Relaxed structures from a DFT study of Si(CH3)(N(C(CH3)(NCH3))(CH3)) adsorbed on Ru(0001)

They can include metastable forms and reference structures, such as a clean host or a free molecule. Learned potentials proposed many of the starting structures, and made any amorphous part.

A slab (C5H12N2Ru64Si), relaxed in rev-vdW-DF2 with the first 32 atoms held:
84
Lattice="10.8425 0 0 -5.4212 9.3898 0 0 0 25" pbc="T T F"
Ru 0 1.565 6
Ru 2.711 1.565 6
Ru 5.421 1.565 6
Ru 8.132 1.565 6
Ru -1.355 3.912 6
Ru 1.355 3.912 6
Ru 4.066 3.912 6
Ru 6.777 3.912 6
Ru -2.711 6.26 6
Ru 0 6.26 6
Ru 2.711 6.26 6
Ru 5.421 6.26 6
Ru -4.066 8.607 6
Ru -1.355 8.607 6
Ru 1.355 8.607 6
Ru 4.066 8.607 6
Ru 1.355 0.783 8.138
Ru 4.066 0.783 8.138
Ru 6.777 0.783 8.138
Ru 9.487 0.783 8.138
Ru 0 3.13 8.138
Ru 2.711 3.13 8.138
Ru 5.421 3.13 8.138
Ru 8.132 3.13 8.138
Ru -1.355 5.477 8.138
Ru 1.355 5.477 8.138
Ru 4.066 5.477 8.138
Ru 6.777 5.477 8.138
Ru -2.711 7.825 8.138
Ru 0 7.825 8.138
Ru 2.711 7.825 8.138
Ru 5.421 7.825 8.138
Ru 2.719 1.557 10.244
Ru 5.437 6.261 10.25
Ru 0.014 1.56 10.267
Ru 5.425 1.559 10.277
Ru 8.138 1.566 10.269
Ru -1.352 3.906 10.27
Ru 1.365 3.91 10.258
Ru 4.066 3.91 10.269
Ru 6.781 3.913 10.277
Ru -2.701 6.251 10.275
Ru -0.001 6.257 10.274
Ru 2.711 6.255 10.252
Ru -4.058 8.601 10.266
Ru -1.346 8.597 10.279
Ru 1.364 8.607 10.269
Ru 4.077 8.6 10.27
Ru 1.364 0.783 12.335
Ru 4.058 0.75 12.323
Ru 6.796 0.763 12.324
Ru 9.497 0.78 12.332
Ru 0.01 3.128 12.335
Ru 8.17 3.101 12.322
Ru -1.32 5.464 12.323
Ru 1.344 5.479 12.335
Ru 4.066 5.559 12.35
Ru -2.698 7.84 12.325
Ru 0.012 7.823 12.331
Ru 2.713 7.822 12.331
Ru 5.412 7.841 12.327
Ru 2.672 3.085 12.384
Ru 5.462 3.106 12.384
Ru 6.781 5.463 12.401
Si 3.723 4.172 14.204
N 6.8 5.218 14.517
N 5.441 3.304 14.605
H -3.411 7.205 14.711
H 4.393 1.499 14.83
H 6.127 1.373 15.21
C 6.391 4.164 15.177
C -3.292 6.249 15.247
C 5.238 2.017 15.309
H -2.214 6.013 15.273
H 2.135 5.049 15.866
C 3.098 4.525 15.955
H -3.674 6.392 16.27
H 4.992 2.16 16.373
H 2.939 3.6 16.53
H 3.8 5.177 16.5
H 7.276 2.794 16.558
C 6.903 3.828 16.552
H 7.728 4.479 16.849
H 6.107 3.893 17.311

A slab (C5H12N2Ru64Si), relaxed in rev-vdW-DF2 with the first 32 atoms held:
84
Lattice="10.8425 0 0 -5.4212 9.3898 0 0 0 25" pbc="T T F"
Ru 0 1.565 6
Ru 2.711 1.565 6
Ru 5.421 1.565 6
Ru 8.132 1.565 6
Ru -1.355 3.912 6
Ru 1.355 3.912 6
Ru 4.066 3.912 6
Ru 6.777 3.912 6
Ru -2.711 6.26 6
Ru 0 6.26 6
Ru 2.711 6.26 6
Ru 5.421 6.26 6
Ru -4.066 8.607 6
Ru -1.355 8.607 6
Ru 1.355 8.607 6
Ru 4.066 8.607 6
Ru 1.355 0.783 8.138
Ru 4.066 0.783 8.138
Ru 6.777 0.783 8.138
Ru 9.487 0.783 8.138
Ru 0 3.13 8.138
Ru 2.711 3.13 8.138
Ru 5.421 3.13 8.138
Ru 8.132 3.13 8.138
Ru -1.355 5.477 8.138
Ru 1.355 5.477 8.138
Ru 4.066 5.477 8.138
Ru 6.777 5.477 8.138
Ru -2.711 7.825 8.138
Ru 0 7.825 8.138
Ru 2.711 7.825 8.138
Ru 5.421 7.825 8.138
Ru 8.141 1.553 10.24
Ru 2.72 6.26 10.247
Ru 0.002 1.552 10.271
Ru 2.72 1.559 10.272
Ru 5.426 1.559 10.263
Ru -1.356 3.915 10.26
Ru 1.366 3.918 10.282
Ru 4.063 3.897 10.272
Ru 6.78 3.911 10.253
Ru -2.713 6.252 10.254
Ru 0.031 6.257 10.261
Ru 5.428 6.264 10.274
Ru -4.058 8.611 10.273
Ru -1.346 8.601 10.275
Ru 1.364 8.591 10.269
Ru 4.074 8.598 10.277
Ru 9.471 0.747 12.324
Ru 1.363 0.764 12.328
Ru 4.079 0.782 12.33
Ru 6.781 0.782 12.331
Ru -0.005 3.108 12.35
Ru 5.45 3.11 12.322
Ru 4.11 5.5 12.296
Ru 6.772 5.484 12.325
Ru -2.712 7.823 12.333
Ru 0.002 7.832 12.338
Ru 2.709 7.841 12.334
Ru 5.438 7.838 12.331
Ru 2.705 3.133 12.399
Ru 8.075 3.073 12.358
Ru -1.368 5.554 12.354
Ru 1.374 5.441 12.516
N 2.296 4.337 14.136
Si -1.739 4.114 14.213
N 0.028 3.572 14.461
C 0.978 4.682 14.484
H 4.348 4.569 14.587
C 3.368 4.736 15.066
H 1.338 2.078 15.218
H -0.399 1.69 15.309
C 0.34 2.496 15.425
H 3.3 5.788 15.378
H -0.289 6.047 15.547
H 1.389 6.576 15.467
C 0.749 5.693 15.59
H 7.31 4.595 15.836
C 8.315 4.162 15.932
H 3.319 4.086 15.96
H 8.21 3.14 16.328
H 0.303 2.878 16.461
H -1.946 4.762 16.649
H 0.935 5.255 16.589

A slab (C5H12N2Ru64Si), relaxed in rev-vdW-DF2 with the first 32 atoms held:
84
Lattice="10.8425 0 0 -5.4212 9.3898 0 0 0 25" pbc="T T F"
Ru 0 1.565 6
Ru 2.711 1.565 6
Ru 5.421 1.565 6
Ru 8.132 1.565 6
Ru -1.355 3.912 6
Ru 1.355 3.912 6
Ru 4.066 3.912 6
Ru 6.777 3.912 6
Ru -2.711 6.26 6
Ru 0 6.26 6
Ru 2.711 6.26 6
Ru 5.421 6.26 6
Ru -4.066 8.607 6
Ru -1.355 8.607 6
Ru 1.355 8.607 6
Ru 4.066 8.607 6
Ru 1.355 0.783 8.138
Ru 4.066 0.783 8.138
Ru 6.777 0.783 8.138
Ru 9.487 0.783 8.138
Ru 0 3.13 8.138
Ru 2.711 3.13 8.138
Ru 5.421 3.13 8.138
Ru 8.132 3.13 8.138
Ru -1.355 5.477 8.138
Ru 1.355 5.477 8.138
Ru 4.066 5.477 8.138
Ru 6.777 5.477 8.138
Ru -2.711 7.825 8.138
Ru 0 7.825 8.138
Ru 2.711 7.825 8.138
Ru 5.421 7.825 8.138
Ru 5.433 1.556 10.233
Ru 2.71 6.233 10.224
Ru 0.005 1.56 10.272
Ru 2.702 1.564 10.255
Ru 8.128 1.554 10.284
Ru -1.356 3.91 10.277
Ru 1.36 3.906 10.273
Ru 4.075 3.906 10.269
Ru 6.786 3.9 10.268
Ru -2.692 6.26 10.268
Ru 0.005 6.259 10.277
Ru 5.428 6.256 10.257
Ru -4.053 8.603 10.271
Ru -1.335 8.596 10.266
Ru 1.35 8.612 10.281
Ru 4.082 8.613 10.251
Ru 1.348 0.78 12.321
Ru 4.094 0.814 12.323
Ru 9.498 0.791 12.342
Ru 0.008 3.126 12.333
Ru 2.705 3.137 12.318
Ru 8.137 3.141 12.343
Ru 5.444 3.185 12.318
Ru 1.366 5.44 12.316
Ru -1.367 5.457 12.336
Ru 4.069 5.481 12.318
Ru 6.782 5.488 12.323
Ru -2.727 7.808 12.324
Ru 2.8 7.772 12.298
Ru 5.449 7.822 12.325
Ru 6.736 0.843 12.566
Ru 0.016 7.772 12.563
N 5.173 0.723 14.091
Si 2.282 8.849 14.261
C -0.507 8.74 14.444
N 0.657 7.979 14.649
H 5.326 2.704 14.806
H -2.55 9.099 15.016
C 5.07 1.703 15.187
H -0.228 6.168 15.347
H 1.549 6.211 15.321
H -2.024 7.422 15.267
C -1.704 8.47 15.328
C 0.647 6.805 15.532
H 4.045 1.739 15.588
H 9.402 0.351 15.812
H 5.777 1.452 15.998
C 3.048 9.177 15.952
H -1.463 8.698 16.384
H 3.29 8.227 16.455
H 7.8 0.37 16.604
H 0.659 7.126 16.589

A slab (C5H12N2Ru64Si), relaxed in rev-vdW-DF2 with the first 32 atoms held:
84
Lattice="10.8425 0 0 -5.4212 9.3898 0 0 0 25" pbc="T T F"
Ru 0 1.565 6
Ru 2.711 1.565 6
Ru 5.421 1.565 6
Ru 8.132 1.565 6
Ru -1.355 3.912 6
Ru 1.355 3.912 6
Ru 4.066 3.912 6
Ru 6.777 3.912 6
Ru -2.711 6.26 6
Ru 0 6.26 6
Ru 2.711 6.26 6
Ru 5.421 6.26 6
Ru -4.066 8.607 6
Ru -1.355 8.607 6
Ru 1.355 8.607 6
Ru 4.066 8.607 6
Ru 1.355 0.783 8.138
Ru 4.066 0.783 8.138
Ru 6.777 0.783 8.138
Ru 9.487 0.783 8.138
Ru 0 3.13 8.138
Ru 2.711 3.13 8.138
Ru 5.421 3.13 8.138
Ru 8.132 3.13 8.138
Ru -1.355 5.477 8.138
Ru 1.355 5.477 8.138
Ru 4.066 5.477 8.138
Ru 6.777 5.477 8.138
Ru -2.711 7.825 8.138
Ru 0 7.825 8.138
Ru 2.711 7.825 8.138
Ru 5.421 7.825 8.138
Ru -1.341 3.892 10.23
Ru -4.071 8.609 10.232
Ru 0.005 1.561 10.277
Ru 2.72 1.563 10.273
Ru 5.431 1.557 10.269
Ru 8.131 1.557 10.274
Ru 1.353 3.92 10.283
Ru 4.069 3.91 10.268
Ru 6.791 3.909 10.265
Ru 0.018 6.238 10.266
Ru -2.698 6.255 10.268
Ru 2.714 6.26 10.252
Ru 5.435 6.264 10.268
Ru -1.359 8.616 10.258
Ru 1.374 8.602 10.282
Ru 4.066 8.613 10.276
Ru 1.361 0.786 12.328
Ru 4.059 0.812 12.332
Ru 6.789 0.808 12.333
Ru 9.489 0.78 12.332
Ru -0.002 3.122 12.332
Ru 2.715 3.113 12.33
Ru 5.434 3.124 12.326
Ru 8.126 3.126 12.33
Ru 4.118 5.448 12.307
Ru 6.772 5.465 12.33
Ru -0.006 7.843 12.343
Ru 5.454 7.84 12.314
Ru -1.39 5.435 12.357
Ru 2.71 7.823 12.395
Ru -2.732 7.856 12.354
Ru 1.391 5.479 12.528
N 2.292 6.583 14.122
Si -1.727 6.837 14.24
H 4.354 6.205 14.464
C 0.98 6.255 14.493
N 0.044 7.375 14.462
C 3.385 6.144 15.003
H 1.376 8.85 15.216
H -0.355 9.266 15.305
H 3.257 5.12 15.378
C 0.371 8.45 15.424
H 1.377 4.366 15.493
H -0.296 4.906 15.563
C 0.745 5.254 15.606
H -3.529 6.396 15.861
H 3.458 6.846 15.854
C -2.51 6.797 15.959
H -2.583 7.818 16.366
H 0.327 8.072 16.461
H 0.928 5.7 16.602
H -1.948 6.172 16.67

A slab (C5H12N2Ru64Si), relaxed in rev-vdW-DF2 with the first 32 atoms held:
84
Lattice="10.8425 0 0 -5.4212 9.3898 0 0 0 25" pbc="T T F"
Ru 0 1.565 6
Ru 2.711 1.565 6
Ru 5.421 1.565 6
Ru 8.132 1.565 6
Ru -1.355 3.912 6
Ru 1.355 3.912 6
Ru 4.066 3.912 6
Ru 6.777 3.912 6
Ru -2.711 6.26 6
Ru 0 6.26 6
Ru 2.711 6.26 6
Ru 5.421 6.26 6
Ru -4.066 8.607 6
Ru -1.355 8.607 6
Ru 1.355 8.607 6
Ru 4.066 8.607 6
Ru 1.355 0.783 8.138
Ru 4.066 0.783 8.138
Ru 6.777 0.783 8.138
Ru 9.487 0.783 8.138
Ru 0 3.13 8.138
Ru 2.711 3.13 8.138
Ru 5.421 3.13 8.138
Ru 8.132 3.13 8.138
Ru -1.355 5.477 8.138
Ru 1.355 5.477 8.138
Ru 4.066 5.477 8.138
Ru 6.777 5.477 8.138
Ru -2.711 7.825 8.138
Ru 0 7.825 8.138
Ru 2.711 7.825 8.138
Ru 5.421 7.825 8.138
Ru 5.422 1.567 10.241
Ru 0.002 1.569 10.268
Ru 2.72 1.561 10.266
Ru 8.141 1.572 10.279
Ru -1.344 3.899 10.265
Ru 1.366 3.909 10.273
Ru 4.083 3.905 10.28
Ru 6.784 3.904 10.253
Ru -2.71 6.261 10.266
Ru 0.016 6.255 10.265
Ru 2.716 6.256 10.277
Ru 5.43 6.264 10.261
Ru -4.057 8.604 10.264
Ru -1.348 8.601 10.264
Ru 1.37 8.598 10.252
Ru 4.069 8.605 10.274
Ru 6.743 0.719 12.343
Ru 1.356 0.781 12.333
Ru 4.058 0.769 12.328
Ru 0.028 3.129 12.339
Ru 2.706 3.112 12.329
Ru -1.303 5.507 12.31
Ru 1.367 5.475 12.332
Ru 4.058 5.499 12.327
Ru -2.703 7.846 12.329
Ru 0.009 7.83 12.324
Ru 2.719 7.809 12.335
Ru 5.428 7.832 12.325
Ru 9.537 0.765 12.355
Ru 5.391 3.122 12.388
Ru 6.798 5.454 12.357
Ru 8.163 3.209 12.515
N 7.234 4.341 14.063
Si 7.883 1.552 14.262
C 6.048 3.579 14.455
H -1.873 5.301 14.814
H 4.868 5.349 14.821
N 6.445 2.345 15.033
H 4.561 1.385 15.198
C -2.838 4.917 15.184
H 4.077 3.842 15.345
C 5.041 4.362 15.285
H 9.707 0.277 15.383
H 7.451 5.755 15.636
C 8.858 0.883 15.731
C 5.473 1.58 15.8
H 8.199 4.146 15.95
H 5.904 0.606 16.067
H 9.246 1.72 16.333
H 5.418 4.528 16.313
H 8.218 0.254 16.369
H 5.181 2.105 16.723
